Relaxed structures: amorphous Sb18Ge15Se67

A learned potential made each cell by melting and quenching, and DFT then relaxed it at 0 K.

A cell of the glass, with its volume free (15 Ge, 18 Sb and 67 Se atoms), relaxed in r2SCAN+rVV10:
100
Lattice="14.4917 0 0 0 14.4917 0 0 0 14.4917" pbc="T T T"
Se 4.559 9.573 0.148
Se 11.228 7.025 0.41
Se 12.813 10.409 0.351
Ge 5.664 0.642 0.484
Se 2.884 13.179 0.513
Ge 10.713 11.511 0.624
Se 6.62 12.952 0.567
Se 2.511 3.046 1.005
Se 10.757 13.759 1.396
Sb 12.6 5.086 1.484
Se 5.601 5.23 1.986
Ge 8.054 8.718 1.962
Sb 7.079 3.099 2.216
Sb 1.745 6.697 2.225
Se 1.61 9.813 2.245
Se 9.069 10.849 2.202
Ge 13.915 10.758 2.462
Se 0.074 13.004 2.641
Se 5.281 1.283 2.726
Se 1.24 4.114 2.664
Se 13.73 7.089 2.706
Se 13.423 1.575 2.822
Se 5.92 9.277 3.018
Se 10.827 4.436 3.32
Se 8.871 6.984 3.356
Sb 12.301 13.82 3.541
Se 12.164 10.187 3.985
Se 3.859 12.262 4.129
Sb 6.472 6.241 4.199
Ge 12.26 2.918 4.366
Se 2.73 7.084 4.6
Sb 2.889 9.745 4.726
Se 6.405 12.559 5.043
Ge 6.551 10.146 5.17
Se 7.448 3.995 5.285
Se 14.06 3.957 5.616
Sb 13.579 8.778 5.641
Se 8.724 9.357 5.766
Se 11.089 1.623 5.924
Se 8.755 13.243 5.883
Se 4.836 0.866 6.032
Se 1.015 10.845 5.982
Se 11.481 7.033 6.15
Ge 3.317 13.561 6.103
Se 1.227 0.169 6.429
Se 3.014 4.065 6.371
Se 4.839 9.299 6.55
Ge 12.977 5.553 7.076
Se 8.373 0.653 7.218
Se 11.784 11.968 7.264
Sb 6.136 4.843 7.385
Sb 9.306 11.079 7.615
Sb 3.074 1.864 7.798
Sb 13.005 2.105 7.756
Se 0.382 6.811 7.922
Se 12.783 10.018 7.932
Se 3.654 12.464 8.169
Ge 1.998 5.065 8.29
Se 8.412 5.739 8.313
Se 11.827 4.228 8.663
Sb 1.09 12.434 8.674
Se 7.055 11.563 8.802
Sb 6.438 0.176 8.935
Se 5.783 2.785 9.021
Se 0.97 3.301 9.366
Se 3.724 6.365 9.442
Se 10.025 9.441 9.595
Se 11.541 0.657 9.68
Se 1.827 9.934 9.67
Sb 9.461 2.256 10.302
Ge 7.78 6.461 10.46
Se 6.333 8.366 10.481
Ge 7.944 10.119 10.524
Se 1.284 14.449 10.456
Se 14.389 6.006 11.027
Se 13.218 11.673 10.991
Se 7.918 0.365 11.11
Se 13.061 7.931 11.229
Ge 0.102 9.757 11.289
Ge 4.331 5.225 11.467
Sb 12.928 2.025 11.596
Se 9.802 6.72 11.638
Se 6.662 4.854 11.795
Se 4.513 11.851 11.788
Se 3.36 3.116 11.887
Sb 3.57 9.401 12.135
Se 7.91 11.432 12.513
Sb 0.406 13.082 12.485
Se 10.611 2.742 12.598
Se 10.261 11.567 12.766
Se 14.338 4.859 13.17
Se 1.277 9.773 13.339
Se 13.168 0.27 13.443
Se 3.484 6.352 13.391
Ge 2.166 4.351 13.552
Se 3.66 0.467 13.67
Sb 9.068 5.925 14.036
Se 7.086 2.332 14.178
Se 7.638 8.094 14.24
Ge 4.7 11.858 14.168

A cell of the glass, with its volume free (15 Ge, 18 Sb and 67 Se atoms), relaxed in r2SCAN+rVV10:
100
Lattice="14.6825 0 0 0 14.6825 0 0 0 14.6825" pbc="T T T"
Se 10.441 0.614 0.139
Ge 9.427 11.551 0.158
Se 0.339 11.955 0.231
Sb 1.171 7.9 0.258
Sb 4.655 10.17 0.433
Se 8.972 4.566 0.461
Se 3.685 7.062 0.539
Sb 13.155 1.746 0.552
Se 4.116 12.756 0.622
Se 0.912 2.926 0.979
Se 6.714 4.315 1.082
Se 10.017 9.462 1.08
Se 12.215 3.93 1.666
Se 8.579 13.183 1.671
Sb 9.924 2.929 2.184
Ge 4.027 1.558 2.293
Se 14.561 6.83 2.271
Se 2.85 9.515 2.29
Sb 1.297 11.668 2.643
Se 7.121 11.541 2.697
Se 13.346 0.429 2.818
Se 6.117 0.506 2.782
Ge 0.57 1.82 3.033
Se 13.718 10.365 3.009
Sb 1.668 5.119 3.07
Se 7.16 7.941 3.224
Se 2.345 0.249 3.318
Se 4.383 3.561 3.523
Sb 9.158 9.642 3.51
Se 10.612 7.242 3.592
Se 11.195 12.551 4.244
Se 9.051 3.965 4.474
Se 0.316 3.553 4.641
Sb 6.18 2.151 4.838
Sb 8.334 6.397 4.928
Ge 12.99 11.235 5.088
Sb 6.731 12.853 5.078
Sb 12.757 7.478 5.151
Se 2.575 6.39 5.295
Sb 4.218 9.122 5.282
Se 4.44 11.791 5.363
Se 1.696 9.785 5.54
Se 6.035 5.45 5.869
Se 9.172 0.536 6.132
Se 4.592 0.565 6.206
Se 14.359 12.736 6.325
Ge 10.077 13.017 6.281
Se 12.036 9.587 6.523
Se 11.773 5.694 6.738
Se 8.271 11.47 6.672
Se 0.835 6.542 6.847
Se 8.402 7.903 7.086
Se 3.472 3.951 7.267
Ge 1.194 11.196 7.361
Ge 6.231 6.967 7.68
Se 4.521 8.605 7.816
Ge 4.692 2.059 8.033
Se 11.335 13.205 8.25
Se 2.878 12.473 8.47
Se 7.008 2.603 8.563
Sb 9.442 0.301 8.731
Sb 1.402 4.674 8.713
Sb 11.153 7.15 8.794
Se 12.344 2.702 8.905
Se 0.647 0.524 9.028
Se 0.343 9.85 9.14
Se 7.546 13.27 9.32
Se 6.218 5.851 9.742
Se 9.651 5.257 9.765
Se 4.171 0.872 9.987
Se 6.821 9.788 10.02
Se 2.313 6.684 10.11
Ge 1.339 13.204 10.156
Ge 13.704 1.494 10.434
Se 13.134 6.313 10.366
Se 14.216 11.66 10.415
Ge 11.739 4.419 10.453
Ge 6.322 1.635 10.641
Se 10.354 9.922 11.016
Sb 5.465 7.837 11.267
Se 7.427 14.375 11.432
Se 2.233 3.13 11.492
Se 12.42 14.544 11.557
Ge 8.166 9.642 11.931
Se 14.58 2.999 12.099
Ge 2.235 5.455 12.122
Se 6.425 3.4 12.188
Se 2.204 14.029 12.221
Sb 10.405 1.399 12.36
Se 11.701 3.67 12.721
Se 3.183 10.14 12.93
Se 11.757 10.104 12.883
Se 7.427 7.662 13.006
Se 7.594 11.49 13.33
Se 4.272 5.629 13.405
Se 0.383 5.872 13.487
Se 11.381 12.296 13.725
Ge 2.39 12.23 13.768
Sb 6.509 2.076 14.46
Se 3.912 1.874 14.642

A cell of the glass, with its volume free (15 Ge, 18 Sb and 67 Se atoms), relaxed in r2SCAN+rVV10:
100
Lattice="14.4608 0 0 0 14.4608 0 0 0 14.4608" pbc="T T T"
Se 0.367 7.355 0.053
Se 5.635 13.611 0.336
Se 2.091 0.107 0.39
Se 13.434 1.487 0.419
Se 9.365 14.447 0.501
Se 8.121 10.797 0.984
Se 12.017 12.364 0.996
Sb 0.168 12.715 1.028
Se 1.197 10.471 1.308
Ge 7.756 13.094 1.541
Se 4.702 2.515 1.721
Se 4.408 8.567 1.71
Ge 3.984 0.308 1.762
Sb 0.776 2.834 1.883
Se 11.799 8.665 1.935
Sb 8.408 7.434 2.309
Se 13.204 4.43 2.426
Sb 10.648 1.437 2.46
Se 8.27 2.426 2.5
Se 6.545 5.592 2.587
Se 4.583 10.711 2.618
Se 2.395 5.759 2.686
Sb 14.36 6.678 2.726
Sb 11.165 11.015 3.022
Ge 6.906 10.62 3.066
Se 10.071 5.861 3.598
Ge 8.226 4.408 3.773
Se 0.297 13.068 3.822
Se 7.365 12.825 3.864
Se 3.689 13.881 3.889
Se 10.381 13.856 4.031
Se 14.032 0.792 4.2
Se 7.84 8.946 4.402
Se 13.243 11.427 4.673
Sb 5.453 1.148 4.811
Ge 2.646 6.69 4.852
Se 1.68 8.859 5.023
Se 11.373 2.811 5.235
Se 3.662 2.929 5.441
Se 4.934 6.797 5.411
Se 12.632 7.022 5.765
Sb 11.751 0.318 5.999
Se 7.579 3.999 6.043
Se 11.366 8.994 6.114
Se 1.278 5.451 6.333
Se 4.81 10.669 6.608
Se 8.858 11.493 6.743
Ge 9.491 2.785 6.779
Sb 0.385 7.779 7.051
Se 5.542 14.258 7.056
Se 9.205 0.51 7.208
Ge 4.792 8.325 7.203
Ge 2.681 1.96 7.349
Se 0.298 1.923 7.513
Se 3.235 14.112 7.509
Ge 6.94 10.591 7.729
Se 6.987 8.23 8.098
Se 11.857 9.31 8.444
Se 0.995 11.334 8.473
Se 10.555 3.764 8.744
Se 3.072 7.866 8.774
Se 6.918 2.553 9.002
Se 9.286 5.685 9.113
Se 3.151 3.326 9.264
Se 14.053 5.183 9.432
Ge 0.778 3.103 9.527
Sb 9.482 11.867 9.5
Se 9.865 9.261 9.627
Se 12.509 13.226 9.607
Sb 3.165 10.433 9.662
Se 6.87 11.731 9.811
Ge 7.539 4.459 10.22
Sb 13.863 11.066 10.506
Sb 5.152 0.655 10.573
Sb 9.094 1.452 10.607
Se 5.685 5.797 10.67
Se 0.843 6.231 11.113
Se 3.248 13.175 11.128
Se 0.25 1.616 11.279
Se 1.775 9.788 11.836
Ge 11.788 13.394 11.887
Se 7.285 14.309 11.938
Se 8.602 3.527 12.168
Se 11.966 8.102 12.292
Se 10.227 11.735 12.333
Se 11.152 1.105 12.476
Se 4.393 2.155 12.545
Se 5.383 10.411 12.564
Se 14.101 12.903 12.6
Ge 13.494 6.416 12.702
Se 12.3 4.411 12.846
Ge 14.157 2.962 13.147
Sb 5.859 5.331 13.194
Sb 3.16 11.645 13.201
Se 3.699 6.743 13.447
Se 7.339 7.487 13.607
Ge 5.223 8.515 13.928
Sb 6.474 1.636 13.999
Se 1.557 4.019 14.12
Sb 13.189 9.497 14.337

A cell of the glass, with its volume free (15 Ge, 18 Sb and 67 Se atoms), relaxed in r2SCAN+rVV10:
100
Lattice="14.4529 0 0 0 14.4529 0 0 0 14.4529" pbc="T T T"
Ge 3.719 11.452 0.384
Ge 4.399 0.458 0.519
Se 6.08 2.111 0.554
Se 13.031 3.401 0.565
Se 6.949 6.86 0.695
Se 9.186 3.571 0.781
Ge 4.139 3.501 0.89
Se 13.111 9.488 0.95
Se 1.632 6.899 1.206
Se 1.727 10.66 1.291
Se 2.561 1.736 1.351
Ge 11.193 13.81 1.395
Se 10.295 11.636 1.52
Se 13.552 13.887 1.698
Se 4.698 13.023 1.913
Sb 13.662 6.713 2.001
Se 10.313 7.122 2.244
Se 4.386 4.963 2.701
Ge 7.979 7.71 2.655
Se 7.371 10.006 2.919
Se 10.129 0.598 3.192
Se 13.516 1.168 3.305
Sb 10.455 4.741 3.309
Se 8.093 13.857 3.435
Se 7.835 4.55 3.573
Se 14.397 4.659 3.812
Se 13.711 8.239 4.223
Se 5.472 1.474 4.348
Se 3.982 9.003 4.311
Sb 3.512 3.234 4.435
Sb 2.638 11.184 4.418
Se 7.332 6.567 4.632
Se 13.408 12.006 4.91
Se 10.379 9.425 5.093
Ge 8.272 10.417 5.1
Ge 13.414 6.158 5.302
Sb 12.332 14.32 5.274
Se 8.214 12.809 5.52
Se 11.124 5.586 5.84
Se 4.544 12.33 5.861
Sb 2.274 7.812 5.975
Ge 6.196 2.457 6.408
Se 8.556 3.116 6.374
Se 4.812 4.399 6.385
Se 12.476 2.976 6.508
Se 1.319 10.227 6.58
Sb 3.41 0.08 6.674
Se 6.806 9.475 6.787
Sb 11.771 11.236 6.922
Se 13.924 1.106 7.142
Se 1.39 4.464 7.33
Se 14.386 6.366 7.513
Sb 10.156 8.006 7.625
Se 12.646 8.857 7.764
Se 5.399 0.988 8.096
Se 10.403 0.076 8.171
Se 3.816 7.721 8.178
Sb 10.298 2.678 8.329
Sb 3.231 11.031 8.366
Se 2.327 13.412 8.782
Ge 7.561 10.325 8.912
Se 13.38 12.162 8.939
Ge 12.687 14.36 8.912
Se 9.874 10.178 9.225
Se 6.807 12.54 9.21
Ge 2.274 4.625 9.55
Se 7.764 2.522 9.63
Sb 8.037 5.379 9.821
Se 4.575 5.067 9.885
Se 10.439 6.155 9.868
Ge 2.453 8.025 10.134
Se 1.395 10.126 10.076
Se 6.698 8.769 10.493
Se 2.109 2.512 10.598
Se 0.938 6.254 10.666
Sb 8.835 13.292 10.761
Se 13.256 0.708 11.027
Sb 13.234 3.317 10.991
Se 7.777 1.139 11.547
Se 12.701 10.119 11.626
Sb 4.497 3.159 11.65
Sb 4.943 10.247 11.717
Se 10.819 3.596 11.903
Se 7.205 5.228 12.24
Se 3.692 8.032 12.157
Se 11.83 12.149 12.475
Se 4.371 14.225 12.684
Se 7.828 12.381 13.013
Se 2.686 12.632 13.032
Se 12.958 6.649 13.128
Se 0.102 3.059 13.229
Ge 12.017 8.7 13.399
Se 9.648 9.02 13.394
Se 3.58 4.772 13.471
Ge 9.872 11.357 13.653
Se 10.462 0.332 13.809
Ge 11.028 2.628 14.034
Sb 9.106 5.924 13.974
Sb 0.82 8.743 14.018
Se 5.481 9.981 14.283

A cell of the glass, with its volume free (15 Ge, 18 Sb and 67 Se atoms), relaxed in r2SCAN+rVV10:
100
Lattice="14.46 0 0 0 14.46 0 0 0 14.46" pbc="T T T"
Se 10.777 7.02 0.102
Ge 8.048 11.242 0.09
Se 12.714 14.027 0.052
Se 4.947 4.075 0.228
Se 3.634 8.068 0.25
Ge 4.621 10.245 0.263
Se 6.788 13.273 0.432
Ge 13.401 1.773 0.723
Ge 1.315 7.595 0.803
Sb 12.804 5.764 1.098
Se 8.522 3.288 1.359
Se 7.25 6.937 1.384
Ge 6.649 4.598 1.771
Se 14.104 8.989 1.806
Se 1.589 11.874 1.793
Se 4.429 0.265 1.995
Se 1.851 5.694 2.149
Se 8.541 10.172 2.078
Se 9.465 14.158 2.225
Sb 9.707 7.417 2.479
Se 5.174 10.859 2.554
Ge 3.601 12.619 2.782
Se 2.624 1.499 2.873
Se 13.447 1.448 3.099
Se 10.4 4.966 3.268
Ge 0.938 10.206 3.373
Sb 11.503 13.144 3.446
Sb 5.917 7.316 3.716
Se 13.729 3.722 3.842
Se 10.815 10.507 3.871
Se 5.831 4.714 3.987
Ge 1.502 6.681 4.254
Se 2.555 8.829 4.494
Se 7.268 13.291 4.584
Se 13.665 6.731 4.857
Se 14.219 11.598 4.905
Se 8.719 2.334 5.002
Ge 3.045 0.843 5.106
Sb 7.938 10.311 5.134
Se 3.131 12.873 5.132
Se 7.996 7.557 5.176
Se 10.623 5.383 5.597
Se 12.448 10.292 5.674
Ge 0.63 3.592 5.842
Se 2.519 5.116 5.781
Ge 8.744 0.164 5.878
Sb 11.167 2.811 5.891
Se 10.97 13.775 5.936
Se 5.041 1.515 6.124
Se 5.41 10.134 6.196
Se 1.141 1.366 6.455
Sb 5.71 13.481 6.754
Sb 14.323 6.713 7.406
Se 8.746 10.419 7.637
Se 13.695 4.172 7.685
Se 12.032 7.812 7.963
Se 7.863 0.057 8.082
Sb 8.157 3.405 8.301
Sb 5.883 6.741 8.274
Se 6.524 9.738 8.263
Se 14.452 11.511 8.327
Se 10.598 2.6 8.399
Se 8.798 6.038 8.525
Se 3.456 8.009 8.6
Se 4.931 4.227 8.722
Se 3.365 13.94 8.882
Sb 12.042 11.114 9.19
Sb 2.576 4.884 9.497
Se 3.494 11.683 9.504
Sb 13.794 0.172 9.867
Se 11.519 13.372 10.24
Ge 11.787 7.779 10.336
Ge 1.252 11.599 10.334
Sb 5.224 0.798 10.35
Se 2.03 2.482 10.494
Se 6.317 7.254 10.797
Se 8.453 3.27 10.889
Se 9.786 8.797 10.853
Se 6.558 13.1 10.976
Se 11.864 5.587 11.109
Sb 9.134 5.931 11.128
Sb 3.854 8.109 11.143
Se 12.725 1.912 11.425
Se 0.892 9.522 11.49
Se 12.952 9.651 11.48
Se 0.677 13.386 11.733
Se 2.958 5.798 11.886
Sb 0.242 3.398 12.176
Se 6.434 3.946 12.633
Se 4.129 0.769 12.695
Se 9.49 1.168 12.99
Ge 5.329 13.214 12.987
Se 6.552 9.793 13.357
Se 10.036 11.801 13.401
Se 3.435 11.864 13.501
Se 14.4 6.69 13.582
Sb 7.152 1.912 14.081
Se 1.101 1.985 14.248
Se 11.981 3.527 14.413
Ge 10.319 13.977 14.446

A cell of the glass, with its volume free (15 Ge, 18 Sb and 67 Se atoms), relaxed in r2SCAN+rVV10:
100
Lattice="14.6198 0 0 0 14.6198 0 0 0 14.6198" pbc="T T T"
Se 7.521 2.403 0.044
Sb 10.78 11.033 0.032
Se 11.858 2.716 0.063
Se 7.551 12.873 0.221
Se 4.537 7.968 0.252
Sb 10.255 4.724 0.366
Se 3.907 14.367 0.478
Se 1.993 11.028 0.634
Se 0.924 3.302 0.701
Ge 5.193 12.41 0.749
Sb 2.935 4.916 1.176
Se 12.063 6.474 1.205
Se 7.034 6.011 1.629
Sb 0.658 9.039 1.665
Se 10.303 14.551 1.813
Ge 8.778 1.705 1.962
Se 4.42 3.056 2.406
Se 9.585 8.898 2.577
Se 9.825 3.704 2.793
Sb 8.167 13.118 2.83
Se 5.506 11.627 2.878
Ge 0.775 2.619 2.967
Se 2.659 8.122 3.019
Se 0.527 13.681 2.953
Se 12.853 10.388 3.223
Se 7.138 0.801 3.435
Sb 7.162 8.111 3.351
Se 2.13 0.7 3.467
Se 13.152 2.229 3.591
Sb 7.027 4.685 3.844
Se 12.892 6.364 4.162
Se 1.392 4.524 4.267
Ge 3.684 3.987 4.455
Sb 2.212 10.195 4.522
Se 11.291 11.706 4.567
Sb 13.31 14.481 4.606
Ge 9.752 9.9 4.682
Se 4.798 6.029 4.791
Ge 13.283 8.648 4.828
Se 8.355 6.542 5.059
Se 7.674 10.071 5.608
Se 4.391 9.827 5.924
Se 0.619 8.762 6.128
Se 9.011 13.211 6.083
Se 4.216 2.676 6.332
Se 13.196 5.774 6.419
Se 11.408 8.939 6.47
Se 0.416 0.107 6.574
Se 5.473 13.511 6.868
Se 8.461 2.195 7.202
Se 11.173 6.675 7.231
Se 1.694 11.862 7.428
Se 11.815 0.961 7.54
Se 3.524 8.362 7.519
Ge 9.582 0.177 7.749
Sb 4.501 4.876 7.744
Sb 7.449 12.094 7.861
Se 1.981 5.707 7.957
Se 12.527 11.762 8.113
Ge 13.453 13.941 8.18
Ge 3.667 12.907 8.296
Se 7.56 4.881 8.719
Se 7.896 7.201 8.749
Sb 9.882 3.698 8.776
Ge 2.412 10.078 8.832
Se 3.425 0.482 9.12
Se 0.268 2.737 9.341
Se 8.77 13.71 9.637
Ge 1.982 4.311 9.842
Se 4.191 11.271 9.94
Se 4.185 3.563 10.053
Se 0.657 9.135 10.129
Ge 1.43 0.949 10.347
Se 11.437 8.941 10.278
Se 14.275 13.979 10.435
Sb 13.239 10.882 10.495
Se 13.912 6.211 10.593
Ge 6.931 7.749 10.831
Se 7.591 10.064 10.806
Se 4.553 7.567 10.938
Se 11.404 1.275 11.181
Se 9.484 2.637 11.151
Se 6.024 0.295 11.65
Se 12.014 5.049 11.551
Ge 9.795 9.951 11.67
Se 1.22 5.52 11.77
Se 10.42 12.151 12.261
Sb 13.112 2.853 12.41
Sb 3.741 13.962 12.55
Se 2.023 1.426 12.557
Se 7.422 6.294 12.636
Ge 5.056 6.532 13.075
Sb 8.092 0.345 13.189
Se 5.112 11.218 13.302
Se 3.948 4.454 13.401
Sb 3.057 9.582 13.389
Sb 12.753 7.658 13.616
Se 9.603 8.869 13.797
Se 13.191 10.224 14.119
Se 0.735 7.366 14.333
